Relaxed structures from a DFT study of interstitial Cu at the threading edge (a-type) dislocation in GaN (P63mc)

They can include metastable forms and reference structures, such as a clean host or a free molecule. Learned potentials proposed many of the starting structures, and made any amorphous part.

The defect in the dipole's cell (CuGa340N340, net moment 1 μB), relaxed in r2SCAN:
681
Lattice="27.1054 0 -0.0001 1.511 27.6512 -0.0001 0 0 10.3674" pbc="T T T"
Ga 19.521 1.544 0.001
Ga 16.191 1.606 0.001
Ga 22.858 1.597 0.001
Ga 12.817 1.774 0.001
Ga 26.251 1.761 0.001
Ga 2.558 1.946 0.001
Ga 9.424 1.956 0.001
Ga 4.122 4.74 0.002
Ga 7.866 4.758 0.002
Ga 17.975 9.805 0
Ga 21.073 9.773 0
Ga 24.164 9.849 0
Ga 14.909 9.936 0.001
Ga 27.196 10.039 0.001
Ga 11.895 10.127 0.001
Ga 16.488 12.678 0
Ga 25.596 12.751 -0.001
Ga 13.498 12.89 0
Ga 10.525 13.12 0.001
Ga 4.454 13.262 -0.001
Ga 7.514 13.283 0
Ga 12.071 15.859 0.002
Ga 2.904 15.97 0.002
Ga 9.044 16.011 0.003
Ga 5.972 16.052 0.002
Ga 13.665 18.606 0.004
Ga 1.304 18.685 0.004
Ga 10.607 18.747 0.005
Ga 4.393 18.796 0.004
Ga 7.506 18.816 0.004
Ga 18.508 21.129 0.006
Ga 23.55 21.16 0.007
Ga 15.409 21.317 0.011
Ga 26.663 21.367 0.011
Ga 2.719 21.503 0.004
Ga 12.272 21.461 0.004
Ga 5.909 21.566 0.003
Ga 9.099 21.55 0.004
Ga 21.034 23.646 0.022
Ga 17.483 23.918 0.006
Ga 24.591 23.94 0.007
Ga 14.108 24.102 0.005
Ga 27.984 24.128 0.005
Ga 10.791 24.243 0.003
Ga 4.213 24.26 0.003
Ga 7.506 24.298 0.002
Ga 19.344 26.475 0.002
Ga 22.721 26.477 0.002
Ga 15.928 26.672 0.004
Ga 26.154 26.678 0.004
Ga 2.455 26.859 0.003
Ga 12.542 26.853 0.003
Ga 5.839 27.008 0.001
Ga 9.172 27.005 0.001
Cu 21.026 20.404 0.476
N 17.977 9.813 1.945
N 21.077 9.778 1.944
N 14.906 9.95 1.948
N 24.169 9.857 1.944
N 11.878 10.142 1.946
N 27.211 10.05 1.943
N 3.035 10.375 1.924
N 8.943 10.417 1.925
N 5.988 10.649 1.901
N 19.525 12.559 1.934
N 22.573 12.581 1.933
N 16.499 12.698 1.941
N 25.584 12.77 1.939
N 13.507 12.911 1.945
N 1.437 13.064 1.937
N 10.532 13.133 1.94
N 4.439 13.291 1.93
N 7.527 13.312 1.931
N 21.037 15.289 1.907
N 18.038 15.42 1.931
N 24.031 15.465 1.93
N 15.075 15.679 1.943
N 26.981 15.779 1.94
N 12.082 15.877 1.945
N 2.891 15.988 1.941
N 9.056 16.03 1.942
N 5.972 16.068 1.942
N 19.562 18.085 1.918
N 22.496 18.106 1.917
N 16.672 18.436 1.935
N 25.384 18.496 1.933
N 13.665 18.622 1.948
N 1.303 18.698 1.946
N 4.392 18.804 1.948
N 7.51 18.824 1.948
N 10.612 18.76 1.949
N 19.521 1.524 1.966
N 16.193 1.583 1.967
N 22.857 1.57 1.967
N 26.253 1.732 1.966
N 12.816 1.75 1.966
N 2.563 1.919 1.968
N 9.419 1.933 1.969
N 5.995 2.097 1.975
N 17.883 4.274 1.961
N 21.163 4.261 1.96
N 24.47 4.334 1.961
N 14.589 4.369 1.962
N 0.73 4.498 1.964
N 11.243 4.537 1.965
N 4.168 4.712 1.973
N 7.818 4.731 1.974
N 19.524 7.007 1.954
N 22.732 7.029 1.954
N 16.324 7.071 1.955
N 25.953 7.143 1.954
N 13.122 7.209 1.956
N 2.092 7.361 1.953
N 9.893 7.413 1.954
N 5.212 7.797 1.952
N 6.78 7.808 1.953
N 18.474 21.163 1.968
N 23.579 21.187 1.968
N 15.421 21.313 1.964
N 26.649 21.357 1.963
N 2.714 21.496 1.956
N 9.102 21.547 1.956
N 12.279 21.459 1.957
N 5.909 21.561 1.956
N 21.031 23.617 1.992
N 17.481 23.896 1.971
N 24.59 23.913 1.971
N 14.111 24.077 1.965
N 27.982 24.098 1.964
N 4.211 24.238 1.963
N 10.795 24.224 1.963
N 7.507 24.282 1.963
N 19.348 26.45 1.974
N 22.717 26.45 1.974
N 15.93 26.643 1.969
N 26.152 26.644 1.968
N 2.453 26.827 1.966
N 12.545 26.826 1.967
N 5.835 26.981 1.968
N 9.176 26.981 1.968
Ga 19.838 19.928 2.452
Ga 22.219 19.948 2.452
Ga 17.851 0.664 2.593
Ga 21.192 0.664 2.593
Ga 14.468 0.83 2.595
Ga 24.589 0.829 2.595
Ga 0.893 1.011 2.596
Ga 11.081 1.013 2.596
Ga 4.31 1.182 2.593
Ga 7.679 1.183 2.593
Ga 16.219 3.433 2.593
Ga 19.52 3.374 2.593
Ga 22.829 3.419 2.593
Ga 12.881 3.591 2.594
Ga 26.185 3.569 2.594
Ga 2.483 3.758 2.598
Ga 9.498 3.775 2.598
Ga 5.995 3.975 2.599
Ga 17.909 6.118 2.593
Ga 21.134 6.103 2.592
Ga 14.687 6.214 2.592
Ga 24.372 6.175 2.592
Ga 0.528 6.334 2.591
Ga 11.45 6.378 2.592
Ga 3.818 6.535 2.593
Ga 8.175 6.556 2.594
Ga 19.52 8.846 2.593
Ga 16.402 8.913 2.595
Ga 22.649 8.867 2.593
Ga 25.756 8.979 2.595
Ga 13.323 9.053 2.596
Ga 1.701 9.185 2.597
Ga 10.291 9.245 2.597
Ga 4.611 9.553 2.59
Ga 7.378 9.569 2.59
Ga 17.978 11.645 2.592
Ga 21.057 11.607 2.59
Ga 24.131 11.688 2.592
Ga 14.942 11.793 2.594
Ga 27.154 11.892 2.592
Ga 11.944 11.993 2.593
Ga 3.009 12.195 2.592
Ga 8.972 12.238 2.593
Ga 5.989 12.405 2.593
Ga 19.51 14.376 2.583
Ga 22.576 14.398 2.583
Ga 16.49 14.531 2.591
Ga 25.591 14.6 2.59
Ga 13.517 14.76 2.592
Ga 1.444 14.895 2.592
Ga 10.525 14.964 2.594
Ga 4.45 15.095 2.595
Ga 7.507 15.116 2.596
Ga 21.036 17.08 2.564
Ga 18.033 17.239 2.584
Ga 24.037 17.283 2.583
Ga 15.111 17.527 2.589
Ga 26.955 17.616 2.589
Ga 12.101 17.714 2.594
Ga 2.875 17.81 2.595
Ga 5.957 17.888 2.595
Ga 9.047 17.853 2.595
Ga 16.898 20.257 2.609
Ga 25.166 20.31 2.609
Ga 1.167 20.521 2.598
Ga 13.807 20.454 2.598
Ga 4.329 20.631 2.595
Ga 10.669 20.589 2.595
Ga 7.503 20.652 2.595
Ga 19.118 22.911 2.59
Ga 22.947 22.932 2.591
Ga 15.731 23.128 2.59
Ga 26.349 23.167 2.59
Ga 2.582 23.322 2.592
Ga 12.414 23.288 2.592
Ga 5.871 23.393 2.593
Ga 9.137 23.38 2.593
Ga 21.032 25.528 2.591
Ga 17.587 25.724 2.597
Ga 24.485 25.737 2.597
Ga 14.193 25.907 2.595
Ga 27.899 25.925 2.596
Ga 4.175 26.075 2.594
Ga 7.506 26.123 2.593
Ga 10.829 26.064 2.594
N 20.237 19.873 4.448
N 21.822 19.885 4.448
N 17.913 6.122 4.546
N 21.128 6.11 4.546
N 14.712 6.214 4.545
N 24.347 6.18 4.544
N 0.446 6.325 4.541
N 11.535 6.365 4.542
N 3.561 6.493 4.522
N 8.438 6.513 4.523
N 19.516 8.84 4.538
N 16.404 8.903 4.538
N 22.643 8.861 4.537
N 13.341 9.039 4.538
N 25.74 8.968 4.535
N 1.662 9.167 4.532
N 10.333 9.222 4.534
N 4.539 9.538 4.502
N 7.453 9.555 4.503
N 17.969 11.63 4.531
N 21.056 11.595 4.53
N 24.14 11.673 4.53
N 14.937 11.778 4.536
N 27.159 11.879 4.533
N 11.941 11.974 4.537
N 3.005 12.191 4.524
N 8.978 12.232 4.525
N 5.99 12.369 4.513
N 19.5 14.351 4.516
N 22.587 14.373 4.516
N 16.489 14.524 4.53
N 25.594 14.596 4.529
N 13.512 14.742 4.537
N 1.449 14.886 4.531
N 10.52 14.953 4.535
N 4.456 15.079 4.529
N 7.5 15.1 4.53
N 21.038 17.016 4.482
N 18.071 17.246 4.513
N 24.001 17.292 4.513
N 15.135 17.514 4.537
N 26.933 17.609 4.534
N 12.109 17.704 4.541
N 2.866 17.803 4.538
N 9.045 17.844 4.54
N 5.952 17.882 4.539
N 4.307 20.633 4.549
N 10.689 20.589 4.55
N 7.502 20.654 4.548
N 17.846 0.689 4.561
N 21.196 0.69 4.561
N 14.47 0.852 4.559
N 24.587 0.855 4.558
N 0.89 1.038 4.559
N 11.083 1.035 4.56
N 4.314 1.214 4.564
N 7.674 1.213 4.564
N 16.219 3.449 4.554
N 19.52 3.389 4.554
N 22.828 3.438 4.554
N 12.89 3.604 4.555
N 26.177 3.587 4.554
N 2.47 3.772 4.561
N 9.513 3.785 4.562
N 5.996 4.034 4.574
N 17.098 20.245 4.559
N 24.969 20.301 4.558
N 13.877 20.449 4.554
N 28.205 20.52 4.552
N 19.195 22.938 4.563
N 22.873 22.96 4.562
N 15.765 23.134 4.558
N 26.316 23.178 4.557
N 2.568 23.336 4.555
N 12.426 23.298 4.556
N 5.867 23.406 4.553
N 9.14 23.391 4.554
N 21.032 25.567 4.571
N 17.597 25.739 4.565
N 24.475 25.757 4.564
N 14.199 25.925 4.56
N 27.892 25.948 4.559
N 4.175 26.1 4.559
N 7.505 26.142 4.557
N 10.828 26.085 4.559
Ga 4.885 7.715 5.087
Ga 7.111 7.73 5.088
Ga 19.644 18.102 5.141
Ga 22.418 18.123 5.142
Ga 19.521 1.546 5.184
Ga 16.19 1.608 5.185
Ga 22.859 1.599 5.185
Ga 12.819 1.771 5.185
Ga 26.249 1.758 5.185
Ga 2.557 1.942 5.185
Ga 9.425 1.953 5.185
Ga 5.995 2.13 5.182
Ga 17.883 4.288 5.182
Ga 21.161 4.276 5.182
Ga 14.594 4.383 5.181
Ga 24.463 4.352 5.181
Ga 0.71 4.512 5.179
Ga 11.264 4.546 5.179
Ga 4.122 4.74 5.185
Ga 7.867 4.757 5.186
Ga 19.522 7.011 5.182
Ga 22.718 7.034 5.181
Ga 16.336 7.073 5.182
Ga 25.908 7.145 5.18
Ga 13.168 7.208 5.18
Ga 1.945 7.353 5.18
Ga 10.043 7.401 5.181
Ga 17.974 9.806 5.184
Ga 21.074 9.773 5.183
Ga 14.911 9.941 5.184
Ga 24.164 9.851 5.184
Ga 27.194 10.044 5.184
Ga 11.896 10.129 5.185
Ga 3.013 10.374 5.18
Ga 8.969 10.414 5.18
Ga 5.99 10.574 5.168
Ga 19.519 12.545 5.182
Ga 22.579 12.567 5.182
Ga 16.495 12.691 5.183
Ga 25.589 12.764 5.182
Ga 13.5 12.894 5.184
Ga 1.445 13.056 5.183
Ga 10.526 13.121 5.185
Ga 4.452 13.264 5.183
Ga 7.514 13.284 5.184
Ga 21.038 15.26 5.178
Ga 18.05 15.421 5.177
Ga 24.021 15.467 5.177
Ga 15.073 15.662 5.184
Ga 26.985 15.767 5.184
Ga 12.076 15.861 5.187
Ga 2.899 15.972 5.187
Ga 9.045 16.013 5.188
Ga 5.97 16.054 5.187
Ga 16.718 18.412 5.194
Ga 25.341 18.475 5.194
Ga 13.689 18.604 5.19
Ga 1.282 18.683 5.19
Ga 10.617 18.747 5.19
Ga 4.384 18.796 5.189
Ga 7.506 18.816 5.189
Ga 18.828 21.11 5.166
Ga 23.232 21.135 5.166
Ga 15.544 21.294 5.182
Ga 26.531 21.342 5.182
Ga 2.674 21.496 5.187
Ga 9.11 21.547 5.187
Ga 12.319 21.454 5.187
Ga 5.898 21.563 5.187
Ga 21.032 23.689 5.194
Ga 17.511 23.895 5.191
Ga 24.561 23.915 5.192
Ga 14.128 24.084 5.187
Ga 27.964 24.11 5.187
Ga 10.8 24.236 5.186
Ga 4.205 24.253 5.186
Ga 7.506 24.294 5.186
Ga 19.344 26.484 5.187
Ga 22.721 26.486 5.187
Ga 15.934 26.663 5.189
Ga 26.147 26.669 5.189
Ga 12.547 26.846 5.187
Ga 2.449 26.851 5.187
Ga 5.837 27.004 5.185
Ga 9.173 27.001 5.185
N 19.521 1.522 7.15
N 26.252 1.729 7.149
N 17.883 4.273 7.144
N 21.163 4.26 7.144
N 24.47 4.333 7.145
N 14.589 4.368 7.146
N 0.729 4.497 7.148
N 11.243 4.536 7.149
N 19.524 7.007 7.137
N 22.732 7.029 7.137
N 16.324 7.071 7.138
N 25.953 7.143 7.138
N 13.123 7.21 7.14
N 2.091 7.361 7.136
N 9.893 7.413 7.138
N 5.212 7.797 7.135
N 6.78 7.808 7.136
N 17.977 9.814 7.129
N 21.077 9.778 7.127
N 24.169 9.858 7.127
N 14.907 9.951 7.131
N 11.879 10.143 7.13
N 27.21 10.053 7.126
N 3.035 10.376 7.108
N 8.943 10.417 7.109
N 5.988 10.65 7.085
N 19.525 12.559 7.117
N 22.573 12.581 7.117
N 16.503 12.703 7.123
N 25.581 12.775 7.121
N 13.508 12.913 7.129
N 1.436 13.066 7.121
N 10.533 13.134 7.123
N 4.438 13.292 7.114
N 7.527 13.313 7.115
N 21.036 15.287 7.1
N 18.047 15.429 7.109
N 24.02 15.475 7.107
N 15.08 15.684 7.128
N 26.976 15.784 7.124
N 12.085 15.879 7.128
N 2.888 15.99 7.124
N 9.057 16.031 7.126
N 5.971 16.068 7.125
N 19.587 18.105 7.055
N 22.469 18.128 7.056
N 16.689 18.439 7.13
N 25.366 18.498 7.129
N 13.676 18.622 7.131
N 1.293 18.698 7.129
N 4.388 18.804 7.131
N 7.51 18.823 7.132
N 10.617 18.759 7.132
N 18.625 21.134 7.091
N 23.431 21.158 7.091
N 15.464 21.312 7.125
N 26.607 21.356 7.124
N 2.699 21.494 7.135
N 9.106 21.546 7.138
N 12.294 21.457 7.136
N 5.905 21.56 7.137
N 14.116 24.072 7.147
N 27.976 24.092 7.146
N 4.209 24.236 7.146
N 10.797 24.222 7.146
N 7.507 24.28 7.146
N 2.451 26.824 7.149
N 12.546 26.824 7.149
N 16.194 1.581 7.151
N 22.856 1.569 7.151
N 12.817 1.748 7.15
N 2.562 1.918 7.152
N 9.42 1.932 7.152
N 5.995 2.096 7.159
N 4.168 4.712 7.156
N 7.818 4.731 7.157
N 21.031 23.614 7.177
N 17.495 23.875 7.156
N 24.577 23.892 7.156
N 19.35 26.447 7.159
N 22.715 26.447 7.159
N 15.933 26.636 7.152
N 26.148 26.637 7.152
N 5.834 26.98 7.151
N 9.177 26.979 7.152
Ga 21.036 17.077 7.748
Ga 17.851 0.662 7.778
Ga 21.192 0.661 7.778
Ga 14.47 0.827 7.778
Ga 24.588 0.825 7.778
Ga 0.892 1.009 7.779
Ga 11.081 1.012 7.779
Ga 4.31 1.181 7.776
Ga 7.679 1.183 7.776
Ga 16.219 3.432 7.777
Ga 19.52 3.373 7.777
Ga 22.829 3.418 7.776
Ga 12.882 3.589 7.777
Ga 26.185 3.567 7.777
Ga 2.483 3.758 7.781
Ga 9.499 3.774 7.781
Ga 5.995 3.974 7.782
Ga 17.909 6.118 7.776
Ga 21.134 6.103 7.776
Ga 14.688 6.213 7.776
Ga 24.372 6.175 7.775
Ga 0.527 6.334 7.775
Ga 11.45 6.378 7.775
Ga 3.818 6.535 7.776
Ga 8.175 6.556 7.778
Ga 19.52 8.846 7.777
Ga 16.402 8.913 7.779
Ga 22.649 8.867 7.777
Ga 25.756 8.979 7.779
Ga 13.324 9.054 7.779
Ga 1.7 9.186 7.78
Ga 10.292 9.245 7.781
Ga 4.611 9.553 7.774
Ga 7.378 9.57 7.774
Ga 17.978 11.646 7.776
Ga 21.057 11.607 7.774
Ga 24.132 11.689 7.776
Ga 14.944 11.795 7.777
Ga 27.152 11.895 7.775
Ga 11.945 11.994 7.777
Ga 3.008 12.196 7.776
Ga 8.973 12.238 7.777
Ga 5.988 12.405 7.776
Ga 19.508 14.373 7.771
Ga 22.578 14.395 7.771
Ga 16.495 14.536 7.773
Ga 25.585 14.606 7.772
Ga 13.52 14.762 7.776
Ga 1.441 14.897 7.776
Ga 10.527 14.966 7.777
Ga 4.448 15.096 7.779
Ga 7.507 15.117 7.779
Ga 18.053 17.243 7.769
Ga 24.016 17.288 7.769
Ga 15.119 17.529 7.781
Ga 26.947 17.619 7.781
Ga 12.106 17.716 7.778
Ga 2.869 17.812 7.779
Ga 5.955 17.889 7.779
Ga 9.048 17.854 7.779
Ga 19.807 19.851 7.819
Ga 22.251 19.874 7.821
Ga 16.938 20.269 7.773
Ga 25.125 20.323 7.772
Ga 1.147 20.523 7.771
Ga 13.828 20.456 7.771
Ga 4.322 20.631 7.774
Ga 10.676 20.59 7.774
Ga 7.503 20.652 7.775
Ga 19.137 22.901 7.792
Ga 22.929 22.922 7.791
Ga 15.734 23.127 7.777
Ga 26.346 23.166 7.777
Ga 2.58 23.321 7.775
Ga 12.415 23.287 7.775
Ga 5.87 23.392 7.775
Ga 9.138 23.379 7.775
Ga 21.031 25.522 7.781
Ga 17.591 25.714 7.776
Ga 24.481 25.727 7.777
Ga 14.194 25.905 7.777
Ga 27.897 25.922 7.777
Ga 4.175 26.074 7.776
Ga 7.506 26.122 7.776
Ga 10.83 26.063 7.776
N 17.848 0.683 9.746
N 21.194 0.684 9.746
N 14.467 0.857 9.741
N 24.589 0.861 9.741
N 0.892 1.043 9.742
N 11.081 1.04 9.743
N 4.315 1.217 9.747
N 7.673 1.216 9.747
N 16.22 3.448 9.738
N 19.52 3.388 9.738
N 22.826 3.437 9.738
N 12.889 3.606 9.738
N 26.177 3.59 9.737
N 2.471 3.774 9.745
N 9.512 3.787 9.745
N 17.914 6.122 9.73
N 21.127 6.109 9.729
N 14.712 6.213 9.729
N 24.346 6.179 9.728
N 0.447 6.326 9.725
N 11.534 6.364 9.726
N 3.562 6.493 9.705
N 8.438 6.513 9.706
N 19.517 8.839 9.721
N 16.404 8.902 9.722
N 22.642 8.86 9.721
N 13.34 9.035 9.721
N 25.74 8.967 9.719
N 1.664 9.164 9.715
N 10.332 9.221 9.717
N 4.54 9.537 9.686
N 7.453 9.554 9.686
N 17.969 11.629 9.715
N 21.056 11.594 9.713
N 24.139 11.672 9.714
N 14.931 11.77 9.718
N 27.165 11.871 9.715
N 11.939 11.971 9.72
N 3.007 12.188 9.707
N 8.978 12.23 9.708
N 5.99 12.368 9.696
N 19.499 14.354 9.703
N 22.589 14.376 9.702
N 16.47 14.502 9.71
N 25.613 14.573 9.709
N 13.504 14.737 9.72
N 1.457 14.881 9.714
N 10.516 14.951 9.718
N 4.459 15.076 9.712
N 7.5 15.097 9.713
N 21.038 17.056 9.67
N 18.012 17.192 9.693
N 24.06 17.238 9.693
N 15.102 17.505 9.722
N 26.965 17.6 9.719
N 12.093 17.7 9.723
N 2.881 17.798 9.72
N 9.04 17.841 9.722
N 5.956 17.879 9.721
N 19.602 19.801 9.666
N 22.461 19.828 9.667
N 16.853 20.271 9.718
N 25.213 20.33 9.717
N 1.182 20.523 9.725
N 13.792 20.452 9.727
N 4.333 20.633 9.728
N 10.661 20.588 9.729
N 7.501 20.653 9.729
N 15.729 23.151 9.746
N 26.352 23.195 9.745
N 2.583 23.344 9.739
N 12.411 23.305 9.74
N 5.87 23.409 9.737
N 9.135 23.394 9.737
N 17.586 25.753 9.743
N 24.486 25.771 9.743
N 14.191 25.938 9.741
N 27.901 25.961 9.741
N 4.179 26.106 9.742
N 7.505 26.146 9.741
N 10.824 26.091 9.742
N 5.996 4.035 9.758
N 19.129 22.928 9.759
N 22.94 22.954 9.758
N 21.032 25.539 9.759
Ga 4.885 7.715 10.27
Ga 7.111 7.73 10.272
Ga 5.995 2.132 10.366
Ga 17.884 4.287 10.366
Ga 21.161 4.276 10.366
Ga 14.595 4.382 10.365
Ga 24.463 4.352 10.365
Ga 0.71 4.513 10.363
Ga 11.263 4.547 10.362
Ga 19.523 7.011 10.366
Ga 22.718 7.033 10.365
Ga 16.336 7.072 10.365
Ga 25.908 7.144 10.363
Ga 13.168 7.206 10.363
Ga 1.946 7.352 10.364
Ga 10.043 7.401 10.364
Ga 3.013 10.373 10.363
Ga 8.969 10.414 10.364
Ga 5.99 10.573 10.352
Ga 19.52 12.546 10.366
Ga 22.578 12.568 10.366
Ga 1.447 13.052 10.365
Ga 21.038 15.278 10.352
Ga 18.025 15.394 10.365
Ga 24.046 15.44 10.365
Ga 15.065 15.657 10.366
Ga 26.993 15.761 10.365
Ga 19.568 18.057 10.36
Ga 22.492 18.081 10.359
Ga 16.683 18.419 10.356
Ga 25.375 18.483 10.356
